Relaxed structures from a DFT study of In on Sn's site in free-standing monolayer SnO

They can include metastable forms and reference structures, such as a clean host or a free molecule. Learned potentials proposed many of the starting structures, and made any amorphous part.

A slab (InO50Sn49, charge +1), relaxed in HSE06:
100
Lattice="18.8887 0 0 0 18.8887 0 0 0 18" pbc="T T F"
Sn 16.895 2.212 7.603
Sn 1.971 16.656 7.603
Sn 5.541 1.738 7.92
Sn 13.083 2.051 7.856
Sn 9.181 5.57 7.943
Sn 13.101 5.567 7.947
Sn 5.766 13.303 7.947
Sn 9.683 13.296 7.942
Sn 5.784 16.817 7.857
Sn 13.325 17.127 7.919
Sn 9.303 1.776 7.991
Sn 1.906 2.065 8.038
Sn 5.625 5.707 8.011
Sn 17.174 5.728 7.971
Sn 13.12 9.231 7.988
Sn 16.894 9.341 8.043
Sn 9.431 9.433 7.953
Sn 1.976 9.525 8.044
Sn 5.745 9.635 7.989
Sn 1.695 13.14 7.971
Sn 13.241 13.157 8.01
Sn 16.959 16.801 8.036
Sn 9.566 17.09 7.991
Sn 2.053 5.891 8.065
Sn 16.814 12.973 8.064
O 17.046 0.412 8.702
O 15.116 2.246 8.708
O 3.75 16.622 8.709
O 1.818 18.454 8.704
O 13.365 0.24 9.022
O 5.533 3.64 9.04
O 17.389 3.735 9.026
O 11.073 5.539 8.998
O 15.216 5.542 9.002
O 9.246 7.492 9.05
O 5.74 7.706 9.038
O 13.125 11.158 9.038
O 9.618 11.374 9.049
O 3.652 13.327 9.002
O 7.794 13.33 8.999
O 1.476 15.132 9.025
O 13.334 15.223 9.037
O 5.502 18.626 9.026
O 3.662 1.701 9.14
O 7.357 1.676 9.106
O 11.248 1.923 9.087
O 9.188 3.634 9.118
O 2.025 3.958 9.109
O 0.161 5.874 9.144
O 18.879 9.434 9.083
O 18.705 12.991 9.143
O 16.84 14.907 9.106
O 9.68 15.233 9.117
O 7.621 16.945 9.085
O 11.512 17.189 9.108
O 15.203 17.164 9.139
O 13.108 7.271 9.217
O 11.263 9.242 9.183
O 14.932 9.214 9.195
O 7.601 9.623 9.185
O 3.936 9.652 9.198
O 5.758 11.597 9.216
O 13.104 3.834 9.269
O 7.374 5.591 9.284
O 16.99 7.531 9.257
O 2.076 7.736 9.303
O 16.792 11.129 9.303
O 1.879 11.336 9.256
O 11.491 13.272 9.283
O 5.764 15.036 9.269
O 9.436 18.878 9.315
O 3.923 5.782 9.358
O 14.944 13.082 9.357
In 18.877 18.877 9.648
O 0.665 1.866 9.76
O 18.198 17 9.759
Sn 15.26 0.25 10.047
Sn 3.606 18.616 10.049
Sn 15.105 3.796 10.195
Sn 3.763 15.072 10.196
Sn 11.421 0.105 10.308
Sn 7.37 3.638 10.303
Sn 3.82 3.805 10.349
Sn 11.135 3.762 10.288
Sn 11.159 7.375 10.278
Sn 15.052 7.364 10.327
Sn 7.506 7.611 10.311
Sn 11.359 11.254 10.31
Sn 3.816 11.504 10.328
Sn 7.706 11.492 10.278
Sn 7.732 15.107 10.288
Sn 15.047 15.06 10.346
Sn 11.497 15.227 10.302
Sn 7.447 18.762 10.309
Sn 0.149 3.893 10.389
Sn 0.049 7.646 10.371
Sn 3.954 7.75 10.397
Sn 14.913 11.115 10.396
Sn 18.82 11.221 10.37
Sn 18.717 14.973 10.387

A slab (InO50Sn49, charge +1), relaxed in HSE06:
100
Lattice="18.8887 0 0 0 18.8887 0 0 0 18" pbc="T T F"
Sn 16.661 1.986 7.6
Sn 2.227 16.909 7.6
Sn 1.749 5.557 7.922
Sn 13.312 5.78 7.95
Sn 16.827 5.797 7.859
Sn 5.58 9.196 7.946
Sn 13.309 9.698 7.946
Sn 2.062 13.096 7.858
Sn 5.577 13.114 7.949
Sn 17.14 13.337 7.922
Sn 13.147 1.707 7.974
Sn 2.079 1.924 8.028
Sn 9.537 1.987 8.05
Sn 5.72 5.639 8.013
Sn 9.647 5.759 7.991
Sn 1.786 9.314 7.997
Sn 9.445 9.447 7.954
Sn 17.103 9.578 7.997
Sn 9.243 13.134 7.991
Sn 13.17 13.255 8.013
Sn 9.352 16.907 8.049
Sn 16.811 16.97 8.03
Sn 5.742 17.186 7.973
Sn 5.906 2.067 8.065
Sn 12.984 16.827 8.066
O 18.466 1.835 8.692
O 16.63 3.763 8.708
O 2.259 15.131 8.706
O 0.423 17.059 8.694
O 15.14 1.492 9.027
O 13.335 3.666 9.004
O 3.653 5.547 9.04
O 18.636 5.513 9.026
O 7.719 5.755 9.041
O 13.341 7.808 9.002
O 7.503 9.261 9.05
O 11.386 9.633 9.05
O 5.548 11.085 9.003
O 11.17 13.139 9.041
O 15.236 13.347 9.04
O 0.253 13.38 9.026
O 5.554 15.227 9.003
O 3.75 17.4 9.027
O 9.444 0.002 9.091
O 5.886 0.176 9.146
O 3.971 2.04 9.103
O 1.714 3.677 9.136
O 1.687 7.368 9.113
O 16.956 7.633 9.09
O 3.644 9.2 9.123
O 15.245 9.693 9.123
O 1.932 11.26 9.089
O 17.203 11.526 9.112
O 17.176 15.217 9.137
O 14.919 16.853 9.105
O 13.003 18.717 9.147
O 9.665 3.949 9.201
O 11.607 5.774 9.22
O 9.635 7.617 9.186
O 9.255 11.277 9.186
O 7.282 13.12 9.219
O 9.224 14.945 9.201
O 11.347 1.891 9.264
O 7.749 2.089 9.309
O 15.045 5.776 9.271
O 5.604 7.389 9.287
O 0 9.446 9.324
O 13.285 11.506 9.287
O 3.843 13.117 9.27
O 11.14 16.804 9.308
O 7.541 17.003 9.263
O 5.795 3.936 9.359
O 13.094 14.957 9.36
In 0 0.003 9.633
O 1.878 0.679 9.745
O 17.013 18.214 9.75
Sn 18.628 3.615 10.045
Sn 0.262 15.278 10.044
Sn 15.082 3.774 10.197
Sn 3.807 15.121 10.195
Sn 3.816 3.832 10.346
Sn 11.515 3.831 10.332
Sn 3.651 7.382 10.307
Sn 7.623 7.521 10.312
Sn 18.772 7.457 10.314
Sn 11.503 7.722 10.28
Sn 15.117 7.744 10.292
Sn 3.772 11.15 10.291
Sn 7.386 11.172 10.28
Sn 0.117 11.436 10.313
Sn 11.266 11.372 10.312
Sn 15.239 11.512 10.307
Sn 7.374 15.063 10.331
Sn 15.073 15.061 10.348
Sn 7.656 0.062 10.376
Sn 3.903 0.165 10.384
Sn 7.762 3.968 10.4
Sn 11.127 14.925 10.4
Sn 14.987 18.73 10.386
Sn 11.233 18.831 10.376

A slab (InO50Sn49, net moment 1 μB), relaxed in HSE06:
100
Lattice="18.8887 0 0 0 18.8887 0 0 0 18" pbc="T T F"
Sn 1.779 1.778 7.835
Sn 16.935 1.885 7.824
Sn 13.308 5.773 7.848
Sn 17.1 5.784 7.847
Sn 9.305 9.304 7.843
Sn 13.072 13.075 7.85
Sn 5.786 13.317 7.848
Sn 16.828 16.827 7.817
Sn 1.871 16.916 7.824
Sn 5.774 17.088 7.848
Sn 5.618 1.841 7.853
Sn 9.537 1.981 7.859
Sn 13.327 1.996 7.851
Sn 5.535 5.535 7.853
Sn 1.857 5.636 7.852
Sn 9.391 5.61 7.851
Sn 5.63 9.406 7.851
Sn 13.164 9.388 7.85
Sn 1.993 9.548 7.858
Sn 17.096 9.542 7.86
Sn 9.407 13.18 7.851
Sn 16.94 13.156 7.851
Sn 1.987 13.314 7.851
Sn 13.173 16.956 7.852
Sn 9.552 17.109 7.861
O 13.281 0.048 8.921
O 7.584 1.92 8.925
O 17.031 3.849 8.917
O 11.359 5.701 8.922
O 1.94 7.605 8.929
O 15.141 9.477 8.919
O 9.319 11.204 8.942
O 5.724 11.377 8.926
O 0.03 13.259 8.916
O 13.083 14.978 8.945
O 9.497 15.162 8.922
O 18.75 16.816 8.883
O 3.831 17.007 8.914
O 16.827 18.761 8.87
O 9.593 0.152 9.04
O 3.654 1.77 8.969
O 18.758 1.81 9.02
O 11.487 2.035 9.011
O 1.78 3.668 8.955
O 13.366 3.935 9.014
O 7.427 5.532 8.964
O 15.248 5.832 9
O 5.546 7.438 8.954
O 17.15 7.706 9.03
O 11.193 9.304 8.954
O 0.15 9.595 9.023
O 2.037 11.485 9.025
O 14.965 13.072 8.954
O 3.936 13.364 8.999
O 5.834 15.246 9.014
O 7.705 17.152 9.018
O 1.802 18.744 9.009
O 5.693 0.032 9.098
O 15.159 1.954 9.105
O 5.541 3.65 9.069
O 9.477 3.806 9.107
O 3.661 5.555 9.078
O 0.051 5.714 9.095
O 9.309 7.419 9.061
O 13.244 7.595 9.11
O 7.434 9.32 9.072
O 3.828 9.495 9.102
O 13.079 11.188 9.071
O 17.032 11.366 9.117
O 11.2 13.093 9.084
O 7.617 13.263 9.108
O 16.846 14.958 9.064
O 1.935 15.136 9.109
O 14.972 16.857 9.074
O 11.386 17.053 9.112
In 18.739 18.738 9.981
Sn 7.641 0.099 10.183
Sn 11.448 0.105 10.183
Sn 3.648 3.651 10.182
Sn 7.505 3.725 10.179
Sn 18.845 3.743 10.158
Sn 11.427 3.877 10.176
Sn 15.211 3.894 10.173
Sn 7.423 7.422 10.177
Sn 3.743 7.521 10.178
Sn 11.274 7.503 10.175
Sn 0.109 7.654 10.182
Sn 15.196 7.657 10.178
Sn 11.187 11.188 10.177
Sn 7.523 11.289 10.175
Sn 15.051 11.274 10.177
Sn 0.094 11.436 10.183
Sn 3.89 11.436 10.176
Sn 14.961 14.961 10.174
Sn 11.291 15.069 10.178
Sn 18.834 15.06 10.154
Sn 3.884 15.198 10.173
Sn 7.668 15.207 10.179
Sn 3.727 18.827 10.159
Sn 15.08 18.849 10.153

A slab (InO50Sn49, net moment 1 μB), relaxed in HSE06:
100
Lattice="18.8887 0 0 0 18.8887 0 0 0 18" pbc="T T F"
Sn 5.548 1.752 7.844
Sn 1.942 1.891 7.826
Sn 13.274 2.008 7.843
Sn 17.102 2.049 7.824
Sn 9.282 5.562 7.845
Sn 13.133 5.59 7.849
Sn 5.662 5.685 7.847
Sn 2.039 5.79 7.845
Sn 13.105 9.285 7.848
Sn 16.933 9.343 7.849
Sn 9.443 9.441 7.843
Sn 1.954 9.543 7.849
Sn 5.782 9.599 7.849
Sn 16.846 13.095 7.844
Sn 13.222 13.199 7.847
Sn 5.756 13.294 7.849
Sn 9.604 13.321 7.845
Sn 1.785 16.834 7.824
Sn 5.614 16.877 7.843
Sn 16.943 16.992 7.825
Sn 13.337 17.133 7.844
Sn 9.349 1.808 7.851
Sn 17.098 5.732 7.85
Sn 1.79 13.153 7.85
Sn 9.537 17.078 7.851
O 17.008 0.113 8.869
O 11.309 1.91 8.914
O 5.584 3.696 8.907
O 2.023 3.853 8.916
O 15.121 5.656 8.887
O 9.326 7.484 8.937
O 5.742 7.677 8.923
O -0.001 9.443 8.926
O 13.143 11.207 8.922
O 9.56 11.398 8.936
O 3.768 13.229 8.887
O 16.862 15.03 8.917
O 13.3 15.188 8.906
O 7.578 16.976 8.915
O 1.878 18.77 8.87
O 13.362 0.184 9.017
O 7.395 1.724 8.995
O 0.115 1.984 9.025
O 15.231 2.096 8.957
O 9.26 3.639 9.024
O 11.147 5.532 8.967
O 0.184 5.796 8.987
O 2.043 7.715 9.027
O 14.979 9.258 8.98
O 3.908 9.628 8.981
O 16.843 11.172 9.027
O 18.703 13.089 8.985
O 7.741 13.352 8.969
O 9.627 15.246 9.023
O 3.657 16.788 8.956
O 18.771 16.898 9.022
O 11.491 17.162 8.995
O 5.525 18.701 9.017
O 9.443 -0.001 9.116
O 3.72 1.793 9.105
O 13.188 3.809 9.127
O 17.163 3.927 9.062
O 7.441 5.604 9.107
O 3.879 5.767 9.1
O 13.078 7.38 9.067
O 17.027 7.528 9.111
O 11.25 9.328 9.077
O 7.636 9.554 9.078
O 1.861 11.358 9.112
O 5.81 11.504 9.067
O 15.005 13.117 9.099
O 11.444 13.279 9.108
O 1.725 14.957 9.063
O 5.701 15.076 9.127
O 15.164 17.09 9.104
In -0.001 18.885 9.98
Sn 15.222 0.152 10.149
Sn 3.665 18.731 10.15
Sn 11.409 0.099 10.172
Sn 7.411 3.661 10.171
Sn 11.224 3.719 10.17
Sn 3.8 3.775 10.171
Sn 0.159 3.884 10.16
Sn 15.179 3.875 10.173
Sn 11.19 7.425 10.176
Sn 15.05 7.449 10.174
Sn 0.094 7.625 10.175
Sn 7.535 7.582 10.174
Sn 3.901 7.7 10.171
Sn 14.984 11.185 10.17
Sn 11.35 11.301 10.174
Sn 18.792 11.262 10.174
Sn 3.838 11.436 10.174
Sn 7.697 11.458 10.176
Sn 3.71 15.009 10.173
Sn 18.727 15 10.159
Sn 15.084 15.109 10.17
Sn 7.664 15.166 10.17
Sn 11.475 15.223 10.171
Sn 7.478 18.787 10.172

A slab (InO50Sn49, charge -1), relaxed in HSE06:
100
Lattice="18.8887 0 0 0 18.8887 0 0 0 18" pbc="T T F"
Sn 13.377 1.793 7.715
Sn 17.039 1.807 7.741
Sn 1.764 1.943 7.732
Sn 9.475 1.877 7.711
Sn 5.514 2.023 7.719
Sn 5.679 5.645 7.708
Sn 9.562 5.551 7.71
Sn 13.264 5.652 7.708
Sn 1.768 5.77 7.705
Sn 16.89 5.762 7.706
Sn 5.791 9.318 7.704
Sn 1.912 9.44 7.697
Sn 9.471 9.389 7.703
Sn 13.093 9.555 7.705
Sn 16.902 9.584 7.696
Sn 2.029 13.144 7.706
Sn 5.739 13.19 7.705
Sn 17.01 13.221 7.708
Sn 9.326 13.315 7.709
Sn 13.07 13.317 7.713
Sn 17.099 16.893 7.727
Sn 1.926 16.989 7.724
Sn 13.259 16.957 7.717
Sn 5.551 17.115 7.716
Sn 9.339 17.148 7.71
O 1.95 0.026 8.739
O 11.461 1.804 8.804
O 7.492 1.967 8.768
O 13.338 3.71 8.812
O 16.921 3.858 8.795
O 7.662 5.564 8.807
O 3.724 5.751 8.77
O 9.554 7.434 8.825
O 13.166 7.628 8.786
O 3.884 9.347 8.792
O 18.843 9.535 8.773
O 14.953 9.622 8.836
O 5.81 11.205 8.809
O 9.38 11.349 8.761
O 0.108 13.135 8.77
O 15.004 13.251 8.76
O 5.671 15.146 8.764
O 9.284 15.283 8.832
O 0.096 16.785 8.829
O 11.274 17.075 8.792
O 16.987 18.76 8.789
O 5.502 0.173 8.855
O 18.836 1.993 8.926
O 3.624 2.085 8.91
O 9.556 3.68 8.927
O 1.748 3.971 8.894
O 11.447 5.573 8.918
O 18.727 5.839 8.857
O 5.77 7.452 8.931
O 1.828 7.632 8.933
O 16.853 7.745 8.852
O 7.672 9.309 8.92
O 2.009 11.253 8.916
O 13.024 11.471 8.881
O 3.945 13.098 8.901
O 11.128 13.352 8.9
O 2.057 14.974 8.864
O 13.106 15.131 8.948
O 15.157 16.83 8.855
O 7.407 17.186 8.874
O 13.337 18.789 8.894
O 9.397 0.091 8.965
O 15.202 1.823 8.979
O 5.61 3.863 8.962
O 15.057 5.761 8.951
O 11.261 9.477 8.956
O 16.943 11.412 8.954
O 7.534 13.256 8.983
O 17.045 14.961 8.977
O 3.781 17.007 8.998
Sn 3.649 0.098 10.039
Sn 7.43 0.142 10.021
Sn 11.465 3.674 10.023
Sn 7.568 3.757 10.023
Sn 15.15 3.766 10.043
Sn 3.645 3.914 10.043
Sn 18.774 3.857 10.023
Sn 7.667 7.427 10.032
Sn 3.787 7.54 10.015
Sn 11.366 7.523 10.032
Sn 15.013 7.685 10.014
Sn 18.778 7.679 10.01
Sn 3.908 11.226 10.013
Sn 0.034 11.346 10.009
Sn 7.598 11.28 10.029
Sn 11.192 11.418 10.036
Sn 14.992 11.448 10.016
Sn 0.113 15.016 10.018
Sn 15.108 15.047 10.045
Sn 3.852 15.074 10.042
Sn 7.462 15.232 10.022
Sn 11.201 15.228 10.026
Sn 15.233 18.764 10.041
Sn 11.386 18.882 10.019
In 0.018 18.841 10.304

A slab (InO50Sn49, charge -2, net moment 1 μB), relaxed in HSE06:
100
Lattice="18.8887 0 0 0 18.8887 0 0 0 18" pbc="T T F"
Sn 5.434 5.433 7.474
Sn 5.668 9.357 7.645
Sn 1.642 1.641 7.726
Sn 5.573 1.82 7.677
Sn 16.957 1.789 7.711
Sn 9.566 2.039 7.661
Sn 13.391 2.019 7.679
Sn 1.836 5.579 7.678
Sn 9.348 5.664 7.651
Sn 13.345 5.836 7.74
Sn 17.115 5.793 7.733
Sn 13.151 9.395 7.742
Sn 2.047 9.567 7.662
Sn 17.142 9.567 7.705
Sn 13.003 12.998 7.734
Sn 9.407 13.158 7.738
Sn 16.941 13.167 7.694
Sn 2.009 13.388 7.677
Sn 5.839 13.357 7.738
Sn 16.812 16.815 7.662
Sn 13.18 16.948 7.693
Sn 1.778 16.95 7.712
Sn 5.786 17.106 7.733
Sn 9.578 17.145 7.701
Sn 9.217 9.218 7.8
O 7.375 5.241 8.299
O 5.244 7.384 8.279
O 18.699 16.71 8.649
O 16.711 18.71 8.64
O 13.307 0.057 8.714
O 3.589 1.693 8.75
O 7.63 1.976 8.714
O 1.705 3.594 8.745
O 1.992 7.635 8.719
O 15.185 9.531 8.74
O 0.047 13.296 8.716
O 9.546 15.193 8.738
O 9.629 0.194 8.84
O 11.533 2.054 8.801
O 13.415 3.946 8.823
O 17.03 3.892 8.794
O 11.479 5.768 8.832
O 11.132 9.248 8.822
O 0.198 9.623 8.836
O 9.253 11.139 8.815
O 2.053 11.532 8.804
O 5.775 11.5 8.835
O 14.914 13.01 8.763
O 3.941 13.42 8.812
O 13.022 14.916 8.756
O 3.88 17.019 8.789
O 5.737 0.066 8.945
O 5.445 3.562 8.911
O 9.583 3.878 8.862
O 3.582 5.447 8.913
O 0.082 5.745 8.942
O 15.262 5.886 8.903
O 17.187 7.747 8.885
O 3.891 9.595 8.862
O 16.78 14.897 8.948
O 5.885 15.263 8.914
O 7.751 17.184 8.872
O 18.687 1.773 8.956
O 15.18 1.966 8.983
O 13.302 7.686 9.017
O 13.03 11.133 9.007
O 17.072 11.397 8.959
O 11.143 13.034 9.008
O 7.699 13.315 9.01
O 1.95 15.173 8.984
O 14.905 16.787 8.956
O 11.413 17.078 8.956
O 1.765 18.681 8.954
O 9.268 7.318 9.081
O 7.319 9.282 9.081
Sn 3.866 7.448 9.848
Sn 7.442 3.846 9.851
Sn 7.675 0.182 9.99
Sn 11.485 0.155 9.98
Sn 3.58 3.575 9.986
Sn 18.832 3.692 10.007
Sn 11.455 3.908 9.976
Sn 15.229 3.896 10.027
Sn 0.194 7.676 9.994
Sn 15.25 7.717 10.04
Sn 15.077 11.274 10.019
Sn 0.153 11.476 9.98
Sn 3.912 11.465 9.974
Sn 14.912 14.91 10.011
Sn 11.287 15.081 10.016
Sn 18.808 15.079 9.985
Sn 3.885 15.224 10.027
Sn 7.727 15.257 10.038
Sn 3.684 18.821 10.008
Sn 15.086 18.82 9.985
Sn 11.297 7.495 10.094
Sn 11.115 11.116 10.074
Sn 7.502 11.313 10.09
In 18.707 18.71 10.291
Sn 7.729 7.739 10.526

A slab (InO50Sn49, charge -2, net moment 1 μB), relaxed in HSE06:
100
Lattice="18.8887 0 0 0 18.8887 0 0 0 18" pbc="T T F"
Sn 16.526 17.527 7.201
Sn 2.004 2.227 7.892
Sn 5.721 1.876 8.203
Sn 16.792 2.095 8.218
Sn 13.421 13.467 8.223
Sn 1.986 16.559 8.187
Sn 13.276 17.142 8.184
Sn 9.34 1.754 8.342
Sn 9.521 5.67 8.295
Sn 1.884 5.801 8.28
Sn 5.861 5.852 8.252
Sn 5.783 9.439 8.345
Sn 13.243 9.507 8.314
Sn 9.625 9.627 8.27
Sn 9.465 13.341 8.29
Sn 17.12 13.27 8.334
Sn 5.545 16.896 8.262
Sn 9.273 16.892 8.328
Sn 13.072 1.778 8.382
Sn 13.037 5.587 8.36
Sn 16.817 5.619 8.364
Sn 16.865 9.375 8.418
Sn 1.949 12.805 8.418
Sn 5.548 13.012 8.387
Sn 1.799 9.303 8.46
O 0.022 2.531 8.581
In 18.678 18.571 8.833
O 1.874 0.381 8.921
O 15.384 17.304 9.084
O 3.957 2.044 9.349
O 2.112 3.958 9.324
O 5.816 3.961 9.277
O 3.94 5.891 9.283
O 9.617 7.692 9.29
O 13.333 11.5 9.311
O 11.506 13.456 9.299
O 2.041 14.745 9.32
O 11.187 16.924 9.317
O 5.579 18.822 9.285
O 9.384 3.696 9.391
O 18.818 5.632 9.393
O 13.071 7.558 9.415
O 3.826 9.287 9.401
O 7.813 9.58 9.429
O 7.459 13.152 9.404
O 5.478 14.939 9.422
O 13.406 15.383 9.404
O 3.679 16.935 9.403
O 7.456 1.849 9.529
O 12.978 3.71 9.514
O 14.849 5.613 9.509
O 7.753 5.787 9.506
O 11.426 9.646 9.533
O 16.881 11.306 9.488
O 9.602 11.57 9.483
O 0.096 12.938 9.476
O 15.178 13.414 9.495
O 17.28 15.007 9.523
O 7.349 16.83 9.505
O 9.225 18.737 9.486
O 13.065 18.779 9.5
O 11.153 1.733 9.558
O 14.834 1.882 9.576
O 16.779 3.841 9.6
O 11.21 5.638 9.644
O 16.812 7.424 9.585
O 5.921 7.674 9.572
O 18.697 9.311 9.589
O 14.995 9.405 9.597
O 5.723 11.141 9.643
O 9.338 15.039 9.603
O 1.822 7.509 9.687
O 3.781 12.88 9.711
O 1.869 11.006 9.771
O 0.687 16.902 9.786
O 17.199 0.799 9.888
Sn 3.465 0.104 10.326
Sn 0.008 3.64 10.349
Sn 15.404 15.43 10.447
Sn 3.919 3.886 10.457
Sn 15.382 0.062 10.603
Sn 7.551 3.812 10.574
Sn 3.886 7.522 10.642
Sn 11.314 7.641 10.631
Sn 7.805 7.675 10.608
Sn 7.683 11.366 10.645
Sn 15.075 11.493 10.62
Sn 11.501 11.579 10.556
Sn 3.728 14.956 10.645
Sn 7.415 14.992 10.637
Sn 11.46 15.207 10.553
Sn 11.236 18.719 10.619
Sn 7.331 18.795 10.602
Sn 11.173 3.676 10.684
Sn 14.903 3.736 10.706
Sn 18.746 7.396 10.709
Sn 14.919 7.492 10.679
Sn 18.765 11.211 10.734
Sn 0.152 15.076 10.663
Sn 3.828 11.043 10.799

A slab (InO50Sn49, charge -1), relaxed in HSE06:
100
Lattice="18.8887 0 0 0 18.8887 0 0 0 18" pbc="T T F"
Sn 5.573 1.824 7.72
Sn 16.948 1.794 7.73
Sn 9.536 1.975 7.706
Sn 13.339 1.979 7.71
Sn 5.504 5.503 7.709
Sn 1.833 5.572 7.721
Sn 9.379 5.602 7.698
Sn 17.088 5.741 7.716
Sn 13.307 5.776 7.7
Sn 9.276 9.277 7.687
Sn 5.603 9.387 7.698
Sn 13.152 9.377 7.701
Sn 1.978 9.538 7.706
Sn 17.098 9.536 7.711
Sn 13.046 13.042 7.704
Sn 9.385 13.153 7.701
Sn 16.929 13.17 7.714
Sn 1.973 13.339 7.709
Sn 5.778 13.311 7.7
Sn 16.843 16.846 7.706
Sn 1.789 16.945 7.73
Sn 13.175 16.932 7.714
Sn 5.741 17.082 7.716
Sn 9.543 17.096 7.71
Sn 1.7 1.697 7.76
O 18.733 16.735 8.717
O 16.734 18.739 8.714
O 13.258 0.03 8.758
O 7.587 1.921 8.767
O 16.993 3.857 8.815
O 7.409 5.517 8.8
O 11.349 5.713 8.764
O 5.518 7.415 8.794
O 1.929 7.589 8.766
O 11.164 9.282 8.784
O 15.137 9.473 8.754
O 9.286 11.166 8.784
O 5.714 11.357 8.766
O 14.93 13.034 8.791
O 0.023 13.255 8.759
O 3.941 13.349 8.847
O 13.04 14.93 8.786
O 9.482 15.137 8.755
O 3.853 16.987 8.811
O 5.701 0.029 8.948
O 9.592 0.142 8.87
O 3.648 1.76 8.854
O 18.728 1.819 8.929
O 11.482 2.032 8.863
O 1.767 3.646 8.852
O 5.53 3.637 8.936
O 9.478 3.809 8.946
O 13.345 3.945 8.853
O 3.644 5.53 8.941
O 0.039 5.7 8.947
O 15.221 5.845 8.85
O 9.283 7.403 8.915
O 17.143 7.699 8.877
O 7.402 9.29 8.916
O 3.812 9.484 8.947
O 0.145 9.589 8.871
O 13.051 11.154 8.937
O 2.029 11.484 8.864
O 11.162 13.049 8.938
O 5.846 15.22 8.856
O 7.705 17.138 8.872
O 1.817 18.724 8.929
O 15.124 1.956 8.991
O 13.23 7.605 8.968
O 17.026 11.362 8.964
O 7.611 13.234 8.965
O 16.803 14.918 8.967
O 1.948 15.122 8.992
O 14.919 16.808 8.971
O 11.37 17.027 8.964
Sn 7.632 0.095 10.02
Sn 11.447 0.091 10.021
Sn 7.495 3.71 10.018
Sn 18.813 3.693 10.041
Sn 11.427 3.875 10.013
Sn 15.189 3.879 10.037
Sn 7.394 7.398 10.017
Sn 3.716 7.498 10.018
Sn 11.259 7.495 10.018
Sn 0.101 7.63 10.021
Sn 15.195 7.656 10.021
Sn 11.157 11.154 10.022
Sn 7.499 11.264 10.018
Sn 15.045 11.261 10.019
Sn 0.089 11.444 10.021
Sn 3.875 11.433 10.013
Sn 14.929 14.929 10.039
Sn 11.269 15.045 10.019
Sn 18.812 15.069 10.021
Sn 3.875 15.187 10.036
Sn 7.662 15.195 10.021
Sn 3.692 18.806 10.04
Sn 15.07 18.818 10.021
Sn 3.624 3.619 10.054
In 18.739 18.74 10.313

A slab (InO50Sn49, charge +1), relaxed in r2SCAN+rVV10:
100
Lattice="18.7767 0 0 0 18.7767 0 0 0 18" pbc="T T F"
Sn 16.83 2.152 7.595
Sn 1.945 16.621 7.595
Sn 13.031 2.016 7.84
Sn 5.743 16.756 7.84
Sn 5.509 1.742 7.885
Sn 9.279 1.778 7.949
Sn 9.165 5.539 7.901
Sn 13.064 5.531 7.899
Sn 17.065 5.683 7.905
Sn 13.06 9.212 7.932
Sn 9.387 9.386 7.91
Sn 5.715 9.561 7.931
Sn 1.709 13.09 7.906
Sn 5.711 13.241 7.899
Sn 9.61 13.234 7.901
Sn 9.495 16.994 7.95
Sn 13.266 17.031 7.885
Sn 5.602 5.656 7.959
Sn 2.031 5.829 8.014
Sn 16.794 9.327 7.958
Sn 1.981 9.445 7.957
Sn 16.744 12.944 8.015
Sn 13.173 13.117 7.96
Sn 1.822 2.019 8.055
Sn 16.953 16.753 8.055
O 16.992 0.364 8.723
O 15.052 2.165 8.723
O 3.723 16.607 8.723
O 1.783 18.408 8.724
O 13.29 0.204 9.037
O 5.508 3.62 9.017
O 17.272 3.686 9.02
O 11.058 5.52 8.965
O 15.145 5.503 8.971
O 9.222 7.453 9.018
O 5.716 7.639 8.996
O -0.001 9.386 8.991
O 13.059 11.133 8.997
O 9.553 11.32 9.019
O 3.628 13.269 8.971
O 7.716 13.253 8.965
O 1.502 15.086 9.019
O 13.266 15.153 9.018
O 5.485 18.568 9.037
O 3.622 1.719 9.112
O 7.344 1.697 9.058
O 11.21 1.902 9.071
O 9.184 3.628 9.096
O 1.975 3.939 9.112
O 0.128 5.834 9.097
O 11.217 9.214 9.145
O 14.864 9.212 9.148
O 3.911 9.56 9.147
O 7.557 9.558 9.144
O 18.647 12.939 9.099
O 16.8 14.833 9.113
O 9.591 15.144 9.096
O 7.564 16.87 9.072
O 11.43 17.076 9.059
O 15.153 17.053 9.112
O 13.065 3.796 9.225
O 7.356 5.554 9.237
O 13.072 7.256 9.158
O 16.881 7.509 9.154
O 1.893 11.262 9.154
O 5.702 11.516 9.158
O 11.418 13.218 9.238
O 5.709 14.976 9.226
O 3.892 5.733 9.3
O 2.045 7.671 9.25
O 16.73 11.101 9.251
O 14.883 13.04 9.301
O 9.387 18.774 9.276
In -0.002 -0.002 9.804
O 0.669 1.877 9.86
O 18.106 16.896 9.859
Sn 15.186 0.238 10.063
Sn 3.588 18.534 10.064
Sn 15.067 3.762 10.181
Sn 11.129 7.347 10.245
Sn 7.645 11.426 10.245
Sn 3.707 15.01 10.181
Sn 11.358 0.088 10.296
Sn 7.353 3.621 10.278
Sn 11.111 3.746 10.269
Sn 3.786 3.765 10.327
Sn 14.986 7.351 10.28
Sn 0.036 7.619 10.306
Sn 7.474 7.56 10.278
Sn 11.3 11.213 10.279
Sn 18.739 11.152 10.306
Sn 3.788 11.421 10.279
Sn 7.663 15.026 10.269
Sn 14.988 15.008 10.327
Sn 11.422 15.151 10.279
Sn 7.416 18.685 10.296
Sn 0.132 3.921 10.404
Sn 3.926 7.682 10.355
Sn 14.848 11.091 10.356
Sn 18.643 14.853 10.405
